Relaxed point defects in EuNiIn5 (P4/mmm)

Each is one defect in a periodic cell, named by the atoms that it adds and removes. Nearby atoms may have rearranged, and its site needn't be the most stable one. Unless it was free, the lattice is the bulk crystal's, which may come from another functional.

One interstitial Si atom (Eu10In50Ni10Si), relaxed in r2SCAN with the lattice free:
71
Lattice="4.6201 -9.2401 -7.6397 -9.2401 -4.62 -7.6397 27.7203 -9.24 -15.2794" pbc="T T T"
In 23.054 -20.796 -28.228
In 20.74 -18.499 -25.287
In 16.183 -16.184 -22.959
In 20.738 -16.223 -22.956
In 23.094 -16.182 -20.678
In 27.713 -16.181 -20.678
In 9.199 -16.202 -20.61
In 13.829 -16.204 -20.607
In 18.513 -16.187 -20.588
In 16.184 -13.906 -20.61
In 20.763 -13.836 -20.61
Ni 9.207 -13.906 -19.216
Ni 13.888 -13.897 -19.216
Ni 23.059 -13.845 -19.216
Ni 27.74 -13.837 -19.216
Ni 18.473 -13.871 -19.127
In 11.539 -13.98 -17.817
In 25.407 -13.763 -17.817
In 9.125 -11.557 -17.817
In 13.962 -11.565 -17.817
In 16.144 -13.888 -17.67
In 20.803 -13.854 -17.67
In 6.967 -13.864 -17.648
In 18.452 -11.592 -17.647
In 23.101 -11.605 -17.648
Si 11.543 -11.561 -16.539
Eu -0.042 -13.86 -15.313
Eu 18.473 -13.871 -15.312
Eu 4.625 -13.836 -15.313
Eu 9.356 -13.742 -15.317
Eu 13.724 -13.749 -15.317
In 16.161 -11.581 -15.32
In 20.825 -11.607 -15.316
In 2.262 -11.515 -15.316
In 6.926 -11.541 -15.32
Eu 9.363 -9.373 -15.317
Eu 13.731 -9.381 -15.317
Eu 18.462 -9.286 -15.313
Eu 23.128 -9.263 -15.313
In 11.543 -11.561 -14.015
In 0.017 -11.538 -12.967
In 4.648 -11.541 -12.971
In 20.784 -9.25 -13.038
In 16.141 -9.227 -12.967
In 2.298 -9.29 -12.949
In 6.929 -9.212 -12.949
In 8.957 -11.558 -12.79
In 14.13 -11.565 -12.79
In -2.32 -9.527 -12.79
In 11.547 -8.975 -12.79
Ni 4.613 -9.251 -11.487
Ni -4.677 -9.304 -11.383
Ni 0.046 -9.302 -11.383
Ni 9.181 -9.201 -11.383
Ni 13.904 -9.199 -11.383
In 2.334 -9.273 -10.008
In 6.892 -9.229 -10.008
In 4.596 -6.922 -10.03
In 9.226 -6.898 -10.008
In 13.875 -6.91 -10.008
In 11.539 -9.264 -9.947
In -2.313 -9.238 -9.947
In -4.614 -6.945 -9.947
In -0.02 -6.937 -9.947
Eu 4.613 -9.251 -7.672
In -2.317 -6.941 -7.659
In 2.349 -6.9 -7.676
In 6.903 -6.939 -7.68
In -2.318 -4.632 -5.398
In 2.326 -4.655 -5.327
In 0.01 -2.341 -2.391
